Relaxed structures from a DFT study of these cases:
- an O vacancy with added NH near the interface of amorphous Al2O3 on amorphous In3GaZn2O8
- an O vacancy near the interface of amorphous Al2O3 on amorphous In3GaZn2O8

They can include metastable forms and reference structures, such as a clean host or a free molecule. Learned potentials proposed many of the starting structures, and made any amorphous part.

A periodic cell (Al52Ga10HIn30NO157Zn20, charge +1, net moment 1 μB), relaxed in r2SCAN:
271
Lattice="11 0 0 0 11 0 0 0 26.1985" pbc="T T T"
O 7.525 9.473 0.249
O 0.318 10.062 0.209
In 8.239 3.516 0.393
In 2.545 3.752 0.644
O 5.539 7.16 0.634
Zn 6.91 0.232 0.808
Zn 3.581 0.34 0.764
O 9.194 5.189 1.036
Ga 5.726 5.271 1.054
In 3.459 7.452 1.099
In 9.383 9.11 1.075
O 5.963 3.196 1.159
O 1.306 7.726 1.161
O 3.845 5.22 1.422
In 0.066 6.03 1.419
Zn 0.045 2.433 1.619
O 9.179 2.243 1.714
O 3.265 9.674 1.732
O 3.289 2.037 1.917
Zn 1.33 9.707 1.949
O 1.03 3.986 2.283
O 5.84 0.106 2.444
O 9.424 7.503 2.419
O 0.862 0.798 2.551
O 8.847 10.521 2.575
Zn 8.427 5.744 2.734
In 5.323 2.124 2.797
O 6.49 5.632 2.789
O 3.926 7.274 3.172
Zn 4.123 5.195 3.414
Ga 10.326 0.109 3.488
Ga 2.331 1.535 3.467
Zn 8.869 2.747 3.53
O 0.551 6.521 3.629
O 0.242 9.453 3.628
In 4.287 9.457 3.553
O 7.156 1.981 3.929
O 9.429 4.521 4.034
Ga 10.182 7.753 4.12
In 7.268 10.701 4.139
O 4.691 3.525 4.229
O 6.139 8.93 4.248
O 3.533 0.36 4.28
In 0.634 4.45 4.33
Zn 2.298 7.126 4.281
O 10.051 1.514 4.597
In 6.385 6.89 4.618
O 2.646 5.293 4.819
O 1.77 2.576 4.89
O 8.523 7.136 5.027
O 2.941 8.71 5.239
Zn 1.179 9.503 5.366
In 6.338 2.889 5.624
O 8.842 10.177 5.577
O 6.833 5.001 5.719
O 10.833 8.13 5.897
Zn 4.347 0.461 6.022
O 6.377 0.501 5.986
In 3.185 3.842 6.12
In 8.946 5.026 6.072
O 0.098 4.852 6.343
O 5.203 6.965 6.378
In 9.176 1.058 6.46
Zn 1.18 1.6 6.518
O 4.544 2.332 6.606
O 8.164 2.956 6.731
In 8.849 8.435 6.829
O 1.214 10.673 6.855
Zn 0.374 6.603 7.057
In 3.845 8.277 7.132
Zn 5.912 5.492 7.413
O 10.634 1.949 7.556
O 4.35 10.311 7.633
O 9.381 6.495 7.661
O 2.15 2.842 7.751
O 4.162 4.691 7.947
O 1.711 7.815 7.919
O 7.152 8.775 8.009
In 6.459 10.773 7.995
Ga 0.869 9.54 8.22
O 8.369 0.582 8.386
In 4.042 2.441 8.658
In 7.846 2.788 8.838
O 10.114 9.249 8.82
O 7.015 4.787 8.873
O 5.985 1.682 8.967
In 0.428 3.119 9.042
O 4.262 8.05 9.236
Zn 8.777 5.619 9.263
O 9.55 3.89 9.722
In 6.425 8.04 9.824
O 3.279 1.012 9.944
In 3.854 5.229 9.896
Zn 1.991 7.736 9.914
O 1.743 9.73 9.877
In 3.961 10.078 9.904
H 6.315 5.441 10.086
In 9.32 0.159 10.165
O 1.888 4.063 10.333
O 10.888 1.475 10.399
O 8.358 7.201 10.416
Ga 9.961 8.147 10.358
O 6.072 10.047 10.442
Zn 1.527 0.561 10.639
O 4.505 3.329 10.649
O 5.703 6.118 10.569
O 0.295 6.958 10.645
Zn 5.949 1.802 10.933
O 7.978 1.751 10.855
O 2.916 6.596 11.16
O 9.786 9.6 11.549
Ga 2.946 2.968 11.625
In 9.288 2.985 11.834
In 1.227 5.506 11.954
O 3.871 9.444 12.064
Zn 7.914 6.499 12.242
O 2.118 1.481 12.285
In 4.439 7.303 12.365
O 10.899 3.983 12.484
O 5.413 1.202 12.635
O 7.997 4.616 12.567
O 6.368 7.857 12.598
Zn 5.68 10.266 12.551
O 2.897 4.367 12.81
O 10.053 1.409 13.281
Ga 9.993 9.084 13.339
O 8.848 7.643 13.538
Ga 0.866 1.467 13.604
O 0.679 8.424 13.746
In 2.556 9.454 13.674
Ga 5.9 2.114 14.12
O 0.815 5.725 14.074
O 3.378 7.48 14.067
N 5.652 4.003 14.188
Al 10.969 4.223 14.223
Al 7.625 4.275 14.264
O 7.726 2.456 14.425
Zn 3.803 4.504 14.427
O 6.315 10.238 14.484
O 1.419 10.981 14.53
In 7.13 8.308 14.567
O 0.972 2.894 14.756
O 9.482 9.997 14.868
O 9.431 4.508 15.04
Al 0.746 7.159 15.007
In 9.157 1.112 15.196
O 7.327 5.791 15.333
O 3.082 9.381 15.742
O 5.242 1.508 15.806
O 10.214 7.293 15.926
Al 3.628 7.624 15.916
O 5.6 7.658 15.941
O 4.022 5.778 15.993
Al 9.003 5.993 16.003
Al 6.124 10.965 16.105
O 3.018 3.528 16.276
O 1.906 6.899 16.272
Al 9.751 9.002 16.347
Al 1.839 10.536 16.262
Al 5.768 5.841 16.37
Al 1.239 2.65 16.53
O 8.059 8.476 16.61
O 7.764 0.392 16.689
O 10.397 2.066 16.681
Al 2.365 5.198 16.733
O 2.082 1.151 16.865
Al 4.553 2.806 16.888
O 0.307 9.745 16.93
O 0.64 4.331 17.018
O 5.782 4.123 17.092
O 5.491 9.846 17.326
Al 9.767 3.563 17.412
O 8.88 5.144 17.544
Al 6.516 8.273 17.477
O 8.036 2.857 17.814
O 3.855 7.77 17.885
O 6.593 6.378 17.951
Al 7.25 4.43 18.099
O 2.595 10.273 18.217
Al 7.874 1.184 18.281
Al 4.099 9.433 18.336
O 4.229 2.023 18.412
O 2.531 5.309 18.48
Al 2.55 1.144 18.702
Al 0.835 9.632 18.67
O 1.417 2.583 18.773
Al 2.696 6.98 18.96
Al 1.091 4.382 19.113
O 6.456 0.588 19.158
O 10.188 3.492 19.191
O 1.311 8.013 19.168
O 6.784 8.548 19.228
O 10.128 9.101 19.237
O 9.305 0.863 19.302
O 0.01 5.763 19.444
Al 10.864 1.844 19.519
O 0.773 0.216 19.554
Al 7.176 6.813 19.679
Al 5.076 1.563 19.949
O 7.467 4.748 19.854
Al 10.636 7.452 19.9
Al 9.402 5.052 19.953
O 8.889 6.824 20.02
O 4.512 9.396 20.134
Al 9.45 10.355 20.242
Al 6.356 10.009 20.289
O 3.346 0.923 20.382
O 3.4 6.804 20.562
O 1.806 4.321 20.905
O 5.898 6.413 20.865
O 5.886 2.862 20.954
O 7.949 10.216 21.064
O 0.409 1.915 21.26
Al 6.098 4.661 21.319
Al 4.793 7.792 21.302
O 5.55 0.396 21.385
Al 0.919 0.202 21.461
O 2.06 9.852 21.543
Al 3.773 10.525 21.472
O 9.799 4.652 21.633
O 0.116 7.451 21.617
Al 2.908 5.514 21.65
O 10.38 10.407 21.724
O 6.134 8.81 21.968
Al 1.332 3.104 22.092
O 4.326 4.59 22.209
Al 6.47 1.712 22.295
Al 1.669 8.171 22.387
Al 0.07 5.774 22.526
O 3.587 8.282 22.589
O 8.134 2.295 22.691
Al 7.525 9.586 22.656
O 7.144 4.862 22.827
O 1.845 6.317 22.807
O 2.724 2.416 23.004
Al 8.78 4.093 22.976
O 0.601 4.056 23.334
O 3.952 10.928 23.291
O 0.972 0.426 23.427
Al 10.412 10.004 23.426
Al 4.101 3.408 23.515
O 8.94 8.904 23.476
O 7.004 0.09 23.578
O 5.55 2.399 23.687
O 9.781 5.895 23.774
Al 2.61 0.859 23.876
O 0.706 8.813 23.861
O 4.953 6.431 24.096
Al 6.503 5.758 24.238
Al 4.093 7.903 24.216
Al 8.481 1.476 24.257
Al 9.197 7.382 24.425
Al 5.376 10.8 24.351
O 9.791 0.318 24.57
O 9.301 3.365 24.605
O 7.502 7.112 24.848
O 5.334 9.096 24.824
Al 0.031 3.848 24.964
O 3.967 3.389 25.3
Al 0.489 0.604 25.362
O 2.767 8.039 25.352
O 2.309 0.608 25.553
Al 5.649 2.593 25.595
O 6.55 4.598 25.578
Al 0.973 8.402 25.623
O 7.42 1.783 25.662
O 5.152 0.764 25.834
O 10.218 7.761 25.809
Al 6.499 8.209 25.831
O 0.426 2.33 25.86
O 0.974 4.952 25.976

A periodic cell (Al52Ga10HIn30NO157Zn20, charge +2), relaxed in r2SCAN:
271
Lattice="11 0 0 0 11 0 0 0 26.1985" pbc="T T T"
O 0.364 10.121 0.208
In 8.29 3.505 0.316
O 7.529 9.452 0.267
In 2.545 3.756 0.617
O 5.57 7.118 0.622
Zn 6.875 0.197 0.83
Zn 3.564 0.367 0.774
O 9.254 5.172 1.01
Ga 5.737 5.232 1.052
In 3.494 7.455 1.102
In 9.397 9.152 1.111
O 5.969 3.18 1.161
O 1.347 7.769 1.186
O 3.857 5.21 1.426
In 0.102 6.075 1.422
Zn 0.05 2.472 1.584
O 9.181 2.277 1.721
O 3.284 9.697 1.733
O 3.302 2.06 1.925
Zn 1.346 9.74 1.954
O 1.046 3.995 2.285
O 9.421 7.511 2.434
O 5.837 0.108 2.478
O 0.858 0.835 2.552
O 8.848 10.567 2.584
Zn 8.457 5.73 2.69
In 5.33 2.135 2.811
O 6.526 5.613 2.777
O 3.961 7.281 3.172
Zn 4.119 5.193 3.408
Ga 10.34 0.139 3.493
Ga 2.334 1.562 3.462
Zn 8.867 2.755 3.535
O 0.567 6.543 3.628
O 0.237 9.474 3.632
In 4.296 9.486 3.558
O 7.167 1.985 3.951
O 9.434 4.526 4.023
Ga 10.183 7.757 4.132
O 4.707 3.538 4.248
In 7.267 10.706 4.159
O 3.526 0.385 4.287
In 0.644 4.465 4.314
Zn 2.321 7.148 4.272
O 6.143 8.936 4.265
O 10.054 1.528 4.622
In 6.411 6.891 4.558
O 2.653 5.313 4.816
O 1.781 2.592 4.897
O 8.53 7.139 5.043
O 2.954 8.734 5.229
Zn 1.189 9.509 5.359
O 8.826 10.168 5.593
In 6.333 2.869 5.652
O 6.846 4.997 5.718
O 10.844 8.129 5.911
Zn 4.301 0.5 6.045
O 6.337 0.511 5.989
In 3.19 3.881 6.124
In 8.963 5.028 6.061
O 0.109 4.855 6.317
O 5.152 6.924 6.281
In 9.17 1.043 6.468
Zn 1.187 1.62 6.504
O 4.519 2.37 6.639
O 8.172 2.961 6.757
O 1.179 10.691 6.844
In 8.865 8.419 6.858
Zn 0.4 6.59 7.055
In 3.885 8.273 7.128
Zn 5.857 5.493 7.324
O 10.654 1.955 7.541
O 4.287 10.319 7.627
O 2.113 2.891 7.72
O 9.377 6.451 7.667
O 1.79 7.788 7.872
O 7.162 8.749 8.027
In 6.427 10.762 7.992
O 4.179 4.728 8.076
Ga 0.933 9.493 8.199
O 8.361 0.566 8.365
In 3.999 2.569 8.705
O 10.181 9.193 8.803
O 5.946 1.722 8.903
In 7.784 2.773 8.851
O 6.828 4.831 8.9
In 0.391 3.071 9.098
Zn 8.64 5.617 9.243
O 4.359 8.048 9.258
O 9.457 3.87 9.674
Zn 2.306 7.519 9.812
O 1.804 9.699 9.829
In 3.933 10.139 9.875
O 3.232 1.133 10.028
In 6.561 8.199 9.964
In 9.29 0.056 10.135
In 4.829 5.213 10.052
O 6.052 10.254 10.199
Ga 10.177 8.059 10.338
O 10.823 1.405 10.408
O 1.875 3.742 10.388
O 8.516 7.213 10.406
O 0.558 6.915 10.603
Zn 1.449 0.445 10.677
O 4.667 3.259 10.744
O 7.973 1.659 10.847
Zn 5.985 1.554 10.89
O 3.219 6.305 11.065
O 6.029 6.486 11.166
Ga 3.02 2.684 11.538
O 9.873 9.526 11.515
In 9.313 2.905 11.791
In 1.457 5.324 11.834
O 3.734 9.532 12.008
Zn 7.902 6.379 12.125
O 2.069 1.274 12.332
In 4.494 7.47 12.316
O 10.869 4.034 12.395
O 7.995 4.499 12.527
O 6.26 8.576 12.647
O 5.316 1.196 12.651
O 2.921 4.025 12.848
Zn 5.511 10.329 12.794
H 5.492 4.033 12.861
O 9.986 1.428 13.319
Ga 9.921 8.965 13.294
O 8.701 7.56 13.478
Ga 0.813 1.421 13.629
In 2.446 9.472 13.641
O 0.622 8.363 13.702
N 5.607 3.963 13.874
O 0.983 5.642 14.023
O 3.388 7.526 14.006
Al 10.976 4.229 14.128
Ga 5.848 2.075 14.162
Al 7.631 4.249 14.244
Zn 3.762 4.461 14.429
O 7.645 2.465 14.529
In 7.14 8.505 14.573
O 1.28 10.931 14.587
O 0.919 2.88 14.737
O 6.336 10.449 14.651
O 9.39 9.919 14.813
O 9.436 4.555 14.92
Al 0.762 7.087 14.931
In 9.097 1.081 15.223
O 7.272 5.699 15.325
O 3.057 9.394 15.706
O 10.213 7.25 15.834
O 5.207 1.588 15.881
O 4.032 5.764 15.898
Al 8.967 5.977 15.933
Al 3.631 7.647 15.856
O 5.612 7.684 15.924
O 1.911 6.898 16.227
Al 6.104 0.071 16.266
O 2.988 3.54 16.262
Al 9.763 8.951 16.301
Al 1.808 10.519 16.282
Al 5.764 5.864 16.37
Al 1.186 2.64 16.508
O 8.076 8.443 16.612
O 10.353 2.075 16.686
Al 2.329 5.201 16.71
O 7.784 0.4 16.786
O 2.034 1.148 16.878
O 0.268 9.718 16.946
Al 4.51 2.861 16.951
O 0.62 4.318 17.049
O 5.738 4.163 17.14
O 5.477 9.853 17.378
Al 9.749 3.56 17.459
O 8.868 5.136 17.483
Al 6.524 8.283 17.48
O 8.015 2.87 17.868
O 3.846 7.759 17.854
O 6.601 6.397 17.951
Al 7.245 4.454 18.096
O 2.571 10.254 18.208
Al 7.885 1.208 18.36
O 4.184 2.029 18.443
Al 4.077 9.413 18.352
O 2.526 5.309 18.455
Al 2.51 1.128 18.718
Al 0.812 9.62 18.686
O 1.397 2.577 18.808
Al 2.7 6.973 18.945
Al 1.097 4.373 19.112
O 6.442 0.592 19.186
O 10.165 3.495 19.239
O 1.305 7.995 19.163
O 6.805 8.553 19.236
O 10.134 9.096 19.295
O 9.306 0.876 19.374
O 0.012 5.744 19.501
O 0.777 0.214 19.572
Al 10.863 1.849 19.564
Al 7.19 6.82 19.683
O 7.478 4.756 19.86
Al 10.643 7.445 19.923
Al 5.042 1.545 19.956
Al 9.4 5.045 20.03
O 8.9 6.82 20.053
O 4.51 9.377 20.144
Al 6.357 9.994 20.308
Al 9.453 10.352 20.287
O 3.335 0.884 20.397
O 3.421 6.795 20.538
O 5.879 2.852 20.937
O 1.833 4.307 20.891
O 5.909 6.408 20.863
O 7.947 10.21 21.098
O 0.412 1.912 21.296
Al 6.091 4.659 21.305
Al 4.801 7.778 21.296
O 5.536 0.375 21.414
Al 0.926 0.198 21.485
Al 3.767 10.49 21.501
Al 2.935 5.501 21.621
O 0.139 7.431 21.64
O 2.053 9.835 21.562
O 9.758 4.669 21.731
O 10.389 10.404 21.759
O 6.145 8.785 21.965
Al 1.375 3.095 22.094
O 4.344 4.577 22.194
Al 6.421 1.714 22.265
Al 1.694 8.172 22.411
Al 0.125 5.759 22.576
O 3.613 8.284 22.591
O 8.113 2.162 22.695
Al 7.548 9.513 22.669
O 7.145 4.794 22.814
O 1.901 6.326 22.782
Al 8.706 3.893 22.923
O 2.768 2.397 22.981
O 0.685 4.072 23.326
O 3.944 10.899 23.328
O 0.985 0.424 23.457
Al 4.12 3.408 23.515
O 8.979 8.865 23.487
Al 10.444 9.986 23.456
O 7.019 10.99 23.642
O 5.561 2.375 23.686
Al 2.623 0.874 23.897
O 0.736 8.802 23.882
O 10.086 5.961 23.979
O 5.001 6.408 24.07
Al 8.345 1.232 24.24
Al 6.546 5.722 24.231
Al 4.118 7.864 24.214
Al 5.364 10.747 24.381
Al 9.277 7.381 24.488
O 9.785 0.284 24.584
O 9.28 3.488 24.567
O 7.564 7.067 24.845
O 5.359 9.046 24.832
Al 10.98 4.049 24.925
O 3.991 3.393 25.294
Al 0.475 0.69 25.362
O 2.797 8.03 25.355
O 2.301 0.745 25.582
Al 5.659 2.579 25.603
O 6.566 4.562 25.571
O 7.426 1.749 25.665
Al 1.008 8.44 25.651
O 5.154 0.741 25.844
O 0.355 2.434 25.824
Al 6.54 8.165 25.829
O 10.241 7.833 25.887
O 1.032 5.018 25.991

A periodic cell (Al52Ga10HIn30NO157Zn20, charge +3, net moment 1 μB), relaxed in r2SCAN:
271
Lattice="11 0 0 0 11 0 0 0 26.1985" pbc="T T T"
O 0.336 10.06 0.213
O 7.528 9.461 0.259
In 8.28 3.493 0.361
O 5.531 7.124 0.649
In 2.545 3.721 0.665
Zn 6.918 0.225 0.822
Zn 3.59 0.316 0.771
O 9.215 5.169 1.03
Ga 5.726 5.227 1.076
In 3.45 7.412 1.117
In 9.387 9.105 1.099
O 5.945 3.168 1.17
O 1.305 7.713 1.178
O 3.842 5.191 1.444
In 0.081 6.002 1.427
Zn 0.044 2.393 1.637
O 9.174 2.227 1.721
O 3.263 9.649 1.733
O 3.287 1.999 1.934
Zn 1.328 9.702 1.964
O 1.03 3.951 2.286
O 5.836 0.079 2.441
O 9.409 7.484 2.421
O 0.854 0.766 2.595
O 8.846 10.526 2.572
Zn 8.443 5.703 2.729
In 5.317 2.098 2.809
O 6.507 5.598 2.791
O 3.915 7.244 3.191
Zn 4.093 5.168 3.433
Ga 10.313 0.068 3.538
Ga 2.344 1.489 3.485
Zn 8.863 2.708 3.54
O 0.539 6.48 3.626
O 0.234 9.415 3.632
In 4.263 9.425 3.561
O 7.147 1.937 3.95
O 9.438 4.479 4.046
Ga 10.178 7.721 4.109
In 7.251 10.649 4.108
O 4.676 3.501 4.249
O 3.579 0.345 4.307
In 0.624 4.416 4.334
Zn 2.277 7.098 4.287
O 6.108 8.907 4.285
In 6.384 6.851 4.588
O 10.045 1.48 4.652
O 2.614 5.261 4.839
O 1.763 2.541 4.898
O 8.523 7.082 5.021
O 2.898 8.7 5.239
Zn 1.146 9.484 5.385
O 8.875 10.089 5.484
In 6.337 2.874 5.631
O 6.842 4.955 5.702
O 10.846 8.066 5.891
Zn 4.427 0.404 6.045
O 6.497 0.486 6.065
In 3.188 3.786 6.103
In 8.941 5.008 6.075
O 5.142 6.853 6.297
In 9.009 0.957 6.413
O 0.102 4.772 6.389
Zn 1.109 1.598 6.488
O 4.546 2.278 6.614
O 8.202 2.935 6.725
In 8.868 8.382 6.798
O 1.005 10.703 6.849
Zn 0.381 6.554 7.065
In 3.847 8.19 7.089
Zn 5.902 5.456 7.39
O 10.506 2.114 7.457
O 4.367 10.2 7.613
O 9.406 6.46 7.672
O 2.106 2.759 7.766
O 4.133 4.639 7.936
O 1.713 7.8 7.915
O 7.156 8.704 7.918
In 6.477 10.716 8.086
Ga 0.846 9.526 8.218
O 8.409 0.561 8.4
In 4.047 2.444 8.665
In 7.833 2.799 8.833
O 7.014 4.786 8.806
O 10.102 9.218 8.81
O 6.008 1.686 8.955
In 0.442 3.241 9.044
O 4.364 7.826 9.176
Zn 8.733 5.6 9.259
O 9.541 3.877 9.745
In 6.46 7.933 9.722
In 3.868 5.326 9.842
O 1.791 9.702 9.833
O 3.467 0.925 9.946
Zn 1.884 7.708 9.916
In 3.986 9.936 9.858
O 0.04 1.347 9.994
In 9.348 0.203 10.212
O 1.882 4.156 10.318
Ga 9.919 8.162 10.345
O 6.098 9.967 10.277
O 8.328 7.189 10.425
Zn 1.673 0.59 10.53
O 4.483 3.379 10.63
O 0.221 6.954 10.663
Zn 5.877 1.722 10.889
O 7.99 1.762 10.855
O 5.605 6.122 10.877
H 6.183 5.371 11.108
O 2.881 6.649 11.15
Ga 2.934 3.08 11.615
O 9.776 9.611 11.55
In 9.145 3.086 11.901
In 1.21 5.561 11.968
O 3.886 9.434 12.024
O 2.067 1.579 12.177
Zn 7.956 6.646 12.298
In 4.461 7.312 12.378
O 10.826 4.043 12.455
O 7.856 4.735 12.537
O 5.463 1.126 12.607
O 6.371 8.069 12.641
Zn 5.724 10.182 12.561
O 2.872 4.436 12.828
O 10.047 1.412 13.184
Ga 10.017 9.132 13.346
Ga 0.855 1.503 13.532
O 8.875 7.692 13.606
In 2.575 9.469 13.644
O 0.693 8.455 13.756
Ga 5.918 2.093 14.068
O 0.798 5.758 14.087
O 3.398 7.508 14.072
N 5.631 3.982 14.176
Al 10.94 4.263 14.193
O 7.757 2.504 14.306
Al 7.572 4.337 14.256
Zn 3.804 4.537 14.431
O 1.444 0.031 14.464
O 6.339 10.311 14.526
In 7.143 8.392 14.614
O 0.942 2.922 14.705
O 9.498 10.046 14.871
O 9.393 4.566 14.98
Al 0.743 7.194 15.021
In 9.151 1.151 15.146
O 7.305 5.839 15.333
O 3.075 9.422 15.726
O 5.269 1.564 15.785
Al 3.636 7.67 15.915
O 4.032 5.818 15.998
Al 8.998 6.032 15.979
O 10.218 7.333 15.954
O 5.605 7.712 15.969
Al 6.135 0.023 16.132
O 3.016 3.563 16.241
Al 1.83 10.584 16.206
O 1.911 6.93 16.281
Al 5.77 5.897 16.389
Al 9.758 9.049 16.357
Al 1.225 2.674 16.471
O 10.384 2.107 16.635
O 8.067 8.538 16.635
O 7.783 0.455 16.683
Al 2.375 5.226 16.721
O 2.086 1.189 16.829
Al 4.573 2.861 16.848
O 0.321 9.794 16.916
O 0.646 4.34 17.033
O 5.795 4.174 17.088
Al 9.765 3.579 17.422
O 5.5 9.901 17.353
O 8.898 5.173 17.522
Al 6.524 8.324 17.497
O 8.042 2.899 17.831
O 3.856 7.826 17.876
O 6.614 6.417 17.967
Al 7.263 4.478 18.094
O 2.596 10.328 18.23
Al 7.893 1.221 18.282
Al 4.1 9.483 18.345
O 4.252 2.07 18.37
O 2.529 5.329 18.474
Al 2.594 1.195 18.655
Al 0.849 9.671 18.65
O 1.413 2.568 18.783
Al 2.701 7.011 18.919
Al 1.093 4.369 19.084
O 1.304 8.033 19.148
O 6.476 0.625 19.162
O 10.201 3.509 19.2
O 6.802 8.577 19.249
O 10.12 9.109 19.198
O 9.31 0.888 19.312
Al 10.875 1.848 19.542
O 0.032 5.76 19.512
O 0.733 0.196 19.603
Al 7.194 6.843 19.692
Al 10.638 7.464 19.805
Al 5.097 1.614 19.909
O 7.489 4.789 19.857
Al 9.402 5.044 19.99
O 8.921 6.842 20.056
O 4.522 9.438 20.145
Al 9.476 10.369 20.236
O 3.379 0.978 20.344
Al 6.377 10.046 20.293
O 3.424 6.834 20.512
O 5.885 2.915 20.929
O 1.817 4.283 20.871
O 5.914 6.446 20.882
O 7.973 10.225 21.074
O 0.394 1.915 21.291
Al 6.095 4.7 21.323
Al 4.795 7.822 21.298
O 5.568 0.444 21.385
Al 3.816 10.616 21.45
Al 0.914 0.203 21.485
Al 2.916 5.503 21.525
O 0.14 7.482 21.606
O 2.118 9.894 21.562
O 9.764 4.608 21.674
O 10.412 10.33 21.729
O 6.119 8.845 21.978
Al 1.364 3.089 22.091
O 4.293 4.611 22.195
Al 6.43 1.778 22.27
Al 1.747 8.291 22.434
Al 0.006 5.674 22.566
O 1.727 6.375 22.586
O 3.588 8.202 22.629
O 8.113 2.229 22.71
Al 7.54 9.563 22.654
O 7.134 4.834 22.835
O 2.747 2.402 22.998
Al 8.72 3.978 22.98
O 0.672 4.086 23.34
O 3.972 10.918 23.285
O 0.98 0.423 23.434
Al 10.415 9.986 23.447
Al 4.094 3.435 23.529
O 8.955 8.876 23.464
O 7.023 0.029 23.633
O 5.55 2.428 23.681
O 9.822 5.953 23.801
Al 2.628 0.85 23.886
O 0.729 8.812 23.865
O 4.947 6.358 24.126
Al 8.376 1.297 24.244
Al 6.516 5.727 24.268
Al 4.115 7.843 24.258
Al 5.374 10.752 24.371
Al 9.187 7.391 24.466
O 9.788 0.281 24.573
O 9.325 3.417 24.594
O 7.494 7.099 24.866
O 5.324 9.054 24.852
Al 0.045 3.847 24.971
O 3.961 3.381 25.308
O 2.751 7.968 25.346
Al 0.496 0.598 25.371
O 2.319 0.601 25.558
Al 5.646 2.585 25.607
O 6.566 4.559 25.594
Al 0.975 8.394 25.65
O 7.421 1.762 25.666
O 5.151 0.749 25.825
O 10.219 7.786 25.824
O 0.422 2.321 25.863
Al 6.5 8.188 25.872
O 1 4.945 25.975
